Relaxed structures: HfPd2Sn

Biaxial strain was applied to HfPd2Sn in the (001) plane. Positive strain is tensile. The atoms and the rest of the lattice relaxed, so that the only stress is the imposed one.

HfPd2Sn (Fm-3m), relaxed in LDA (GPAW):
{"group": "Fm-3m", "cell": {"a": 6.462}, "sites": [["Hf", "4a", 0, 0, 0], ["Pd", "8c", 0.25, 0.25, 0.25], ["Sn", "4b", 0, 0, 0.5]]}

HfPd2Sn (Fm-3m), relaxed in r2SCAN+D3(BJ)+SOC (our DFT code):
{"group": "Fm-3m", "cell": {"a": 6.524}, "sites": [["Hf", "4a", 0, 0, 0], ["Pd", "8c", 0.25, 0.25, 0.25], ["Sn", "4b", 0, 0, 0.5]]}

HfPd2Sn (Fm-3m), -1.6% biaxial strain in the (001) plane, relaxed in r2SCAN (our DFT code):
{"group": "I4/mmm", "cell": {"a": 4.564, "c": 6.786}, "sites": [["Hf", "2a", 0, 0, 0], ["Pd", "4d", 0, 0.5, 0.25], ["Sn", "2b", 0, 0, 0.5]]}

HfPd2Sn (Fm-3m), -1.6% biaxial strain in the (001) plane, relaxed in PBEsol (our DFT code):
{"group": "I4/mmm", "cell": {"a": 4.537, "c": 6.749}, "sites": [["Hf", "2a", 0, 0, 0], ["Pd", "4d", 0, 0.5, 0.25], ["Sn", "2b", 0, 0, 0.5]]}

HfPd2Sn (Fm-3m), -1.6% biaxial strain in the (001) plane, relaxed in BEEF-vdW (VASP):
{"group": "I4/mmm", "cell": {"a": 4.616, "c": 6.862}, "sites": [["Hf", "2a", 0, 0, 0], ["Pd", "4d", 0, 0.5, 0.25], ["Sn", "2b", 0, 0, 0.5]]}

HfPd2Sn (Fm-3m), -1.6% biaxial strain in the (001) plane, relaxed in LDA (GPAW):
{"group": "I4/mmm", "cell": {"a": 4.496, "c": 6.688}, "sites": [["Hf", "2a", 0, 0, 0], ["Pd", "4d", 0, 0.5, 0.25], ["Sn", "2b", 0, 0, 0.5]]}

HfPd2Sn (Fm-3m), -1.6% biaxial strain in the (001) plane, relaxed in r2SCAN+D3(BJ)+SOC (our DFT code):
{"group": "I4/mmm", "cell": {"a": 4.539, "c": 6.749}, "sites": [["Hf", "2a", 0, 0, 0], ["Pd", "4d", 0, 0.5, 0.25], ["Sn", "2b", 0, 0, 0.5]]}

HfPd2Sn (Fm-3m), -1.6% biaxial strain in the (001) plane, relaxed in HSE06 (our DFT code):
{"group": "I4/mmm", "cell": {"a": 4.565, "c": 6.777}, "sites": [["Hf", "2a", 0, 0, 0], ["Pd", "4d", 0, 0.5, 0.25], ["Sn", "2b", 0, 0, 0.5]]}

HfPd2Sn (Fm-3m), -0.8% biaxial strain in the (001) plane, relaxed in r2SCAN (our DFT code):
{"group": "I4/mmm", "cell": {"a": 4.601, "c": 6.673}, "sites": [["Hf", "2a", 0, 0, 0], ["Pd", "4d", 0, 0.5, 0.25], ["Sn", "2b", 0, 0, 0.5]]}

HfPd2Sn (Fm-3m), -0.8% biaxial strain in the (001) plane, relaxed in PBEsol (our DFT code):
{"group": "I4/mmm", "cell": {"a": 4.574, "c": 6.635}, "sites": [["Hf", "2a", 0, 0, 0], ["Pd", "4d", 0, 0.5, 0.25], ["Sn", "2b", 0, 0, 0.5]]}

HfPd2Sn (Fm-3m), -0.8% biaxial strain in the (001) plane, relaxed in BEEF-vdW (VASP):
{"group": "I4/mmm", "cell": {"a": 4.653, "c": 6.749}, "sites": [["Hf", "2a", 0, 0, 0], ["Pd", "4d", 0, 0.5, 0.25], ["Sn", "2b", 0, 0, 0.5]]}

HfPd2Sn (Fm-3m), -0.8% biaxial strain in the (001) plane, relaxed in LDA (GPAW):
{"group": "I4/mmm", "cell": {"a": 4.533, "c": 6.575}, "sites": [["Hf", "2a", 0, 0, 0], ["Pd", "4d", 0, 0.5, 0.25], ["Sn", "2b", 0, 0, 0.5]]}

HfPd2Sn (Fm-3m), -0.8% biaxial strain in the (001) plane, relaxed in r2SCAN+D3(BJ)+SOC (our DFT code):
{"group": "I4/mmm", "cell": {"a": 4.576, "c": 6.636}, "sites": [["Hf", "2a", 0, 0, 0], ["Pd", "4d", 0, 0.5, 0.25], ["Sn", "2b", 0, 0, 0.5]]}

HfPd2Sn (Fm-3m), -0.8% biaxial strain in the (001) plane, relaxed in HSE06 (our DFT code):
{"group": "I4/mmm", "cell": {"a": 4.602, "c": 6.665}, "sites": [["Hf", "2a", 0, 0, 0], ["Pd", "4d", 0, 0.5, 0.25], ["Sn", "2b", 0, 0, 0.5]]}

HfPd2Sn (Fm-3m), +0.8% biaxial strain in the (001) plane, relaxed in r2SCAN (our DFT code):
{"group": "I4/mmm", "cell": {"a": 4.675, "c": 6.45}, "sites": [["Hf", "2a", 0, 0, 0], ["Pd", "4d", 0, 0.5, 0.25], ["Sn", "2b", 0, 0, 0.5]]}

HfPd2Sn (Fm-3m), +0.8% biaxial strain in the (001) plane, relaxed in PBEsol (our DFT code):
{"group": "I4/mmm", "cell": {"a": 4.648, "c": 6.411}, "sites": [["Hf", "2a", 0, 0, 0], ["Pd", "4d", 0, 0.5, 0.25], ["Sn", "2b", 0, 0, 0.5]]}

HfPd2Sn (Fm-3m), +0.8% biaxial strain in the (001) plane, relaxed in BEEF-vdW (VASP):
{"group": "I4/mmm", "cell": {"a": 4.728, "c": 6.522}, "sites": [["Hf", "2a", 0, 0, 0], ["Pd", "4d", 0, 0.5, 0.25], ["Sn", "2b", 0, 0, 0.5]]}

HfPd2Sn (Fm-3m), +0.8% biaxial strain in the (001) plane, relaxed in LDA (GPAW):
{"group": "I4/mmm", "cell": {"a": 4.606, "c": 6.353}, "sites": [["Hf", "2a", 0, 0, 0], ["Pd", "4d", 0, 0.5, 0.25], ["Sn", "2b", 0, 0, 0.5]]}

HfPd2Sn (Fm-3m), +0.8% biaxial strain in the (001) plane, relaxed in r2SCAN+D3(BJ)+SOC (our DFT code):
{"group": "I4/mmm", "cell": {"a": 4.65, "c": 6.415}, "sites": [["Hf", "2a", 0, 0, 0], ["Pd", "4d", 0, 0.5, 0.25], ["Sn", "2b", 0, 0, 0.5]]}

HfPd2Sn (Fm-3m), +0.8% biaxial strain in the (001) plane, relaxed in HSE06 (our DFT code):
{"group": "I4/mmm", "cell": {"a": 4.676, "c": 6.46}, "sites": [["Hf", "2a", 0, 0, 0], ["Pd", "4d", 0, 0.5, 0.25], ["Sn", "2b", 0, 0, 0.5]]}

HfPd2Sn (Fm-3m), +1.6% biaxial strain in the (001) plane, relaxed in r2SCAN (our DFT code):
{"group": "I4/mmm", "cell": {"a": 4.712, "c": 6.35}, "sites": [["Hf", "2a", 0, 0, 0], ["Pd", "4d", 0, 0.5, 0.25], ["Sn", "2b", 0, 0, 0.5]]}

HfPd2Sn (Fm-3m), +1.6% biaxial strain in the (001) plane, relaxed in PBEsol (our DFT code):
{"group": "I4/mmm", "cell": {"a": 4.685, "c": 6.309}, "sites": [["Hf", "2a", 0, 0, 0], ["Pd", "4d", 0, 0.5, 0.25], ["Sn", "2b", 0, 0, 0.5]]}

HfPd2Sn (Fm-3m), +1.6% biaxial strain in the (001) plane, relaxed in BEEF-vdW (VASP):
{"group": "I4/mmm", "cell": {"a": 4.766, "c": 6.423}, "sites": [["Hf", "2a", 0, 0, 0], ["Pd", "4d", 0, 0.5, 0.25], ["Sn", "2b", 0, 0, 0.5]]}

HfPd2Sn (Fm-3m), +1.6% biaxial strain in the (001) plane, relaxed in LDA (GPAW):
{"group": "I4/mmm", "cell": {"a": 4.642, "c": 6.248}, "sites": [["Hf", "2a", 0, 0, 0], ["Pd", "4d", 0, 0.5, 0.25], ["Sn", "2b", 0, 0, 0.5]]}

HfPd2Sn (Fm-3m), +1.6% biaxial strain in the (001) plane, relaxed in r2SCAN+D3(BJ)+SOC (our DFT code):
{"group": "I4/mmm", "cell": {"a": 4.687, "c": 6.315}, "sites": [["Hf", "2a", 0, 0, 0], ["Pd", "4d", 0, 0.5, 0.25], ["Sn", "2b", 0, 0, 0.5]]}

HfPd2Sn (Fm-3m), +1.6% biaxial strain in the (001) plane, relaxed in HSE06 (our DFT code):
{"group": "I4/mmm", "cell": {"a": 4.713, "c": 6.355}, "sites": [["Hf", "2a", 0, 0, 0], ["Pd", "4d", 0, 0.5, 0.25], ["Sn", "2b", 0, 0, 0.5]]}

HfPd2Sn (Fm-3m), +1.6% biaxial strain in the (001) plane, other dimensions held, relaxed in r2SCAN (our DFT code):
{"group": "I4/mmm", "cell": {"a": 4.712, "c": 6.56}, "sites": [["Hf", "2a", 0, 0, 0], ["Pd", "4d", 0, 0.5, 0.25], ["Sn", "2b", 0, 0, 0.5]]}

HfPd2Sn (Fm-3m), +1.6% biaxial strain in the (001) plane, other dimensions held, relaxed in PBEsol (our DFT code):
{"group": "I4/mmm", "cell": {"a": 4.685, "c": 6.521}, "sites": [["Hf", "2a", 0, 0, 0], ["Pd", "4d", 0, 0.5, 0.25], ["Sn", "2b", 0, 0, 0.5]]}

HfPd2Sn (Fm-3m), +1.6% biaxial strain in the (001) plane, other dimensions held, relaxed in BEEF-vdW (VASP):
{"group": "I4/mmm", "cell": {"a": 4.766, "c": 6.634}, "sites": [["Hf", "2a", 0, 0, 0], ["Pd", "4d", 0, 0.5, 0.25], ["Sn", "2b", 0, 0, 0.5]]}

HfPd2Sn (Fm-3m), +1.6% biaxial strain in the (001) plane, other dimensions held, relaxed in LDA (GPAW):
{"group": "I4/mmm", "cell": {"a": 4.642, "c": 6.462}, "sites": [["Hf", "2a", 0, 0, 0], ["Pd", "4d", 0, 0.5, 0.25], ["Sn", "2b", 0, 0, 0.5]]}

HfPd2Sn (Fm-3m), +1.6% biaxial strain in the (001) plane, other dimensions held, relaxed in r2SCAN+D3(BJ)+SOC (our DFT code):
{"group": "I4/mmm", "cell": {"a": 4.687, "c": 6.524}, "sites": [["Hf", "2a", 0, 0, 0], ["Pd", "4d", 0, 0.5, 0.25], ["Sn", "2b", 0, 0, 0.5]]}

HfPd2Sn (Fm-3m), +1.6% biaxial strain in the (001) plane, other dimensions held, relaxed in HSE06 (our DFT code):
{"group": "I4/mmm", "cell": {"a": 4.713, "c": 6.56}, "sites": [["Hf", "2a", 0, 0, 0], ["Pd", "4d", 0, 0.5, 0.25], ["Sn", "2b", 0, 0, 0.5]]}
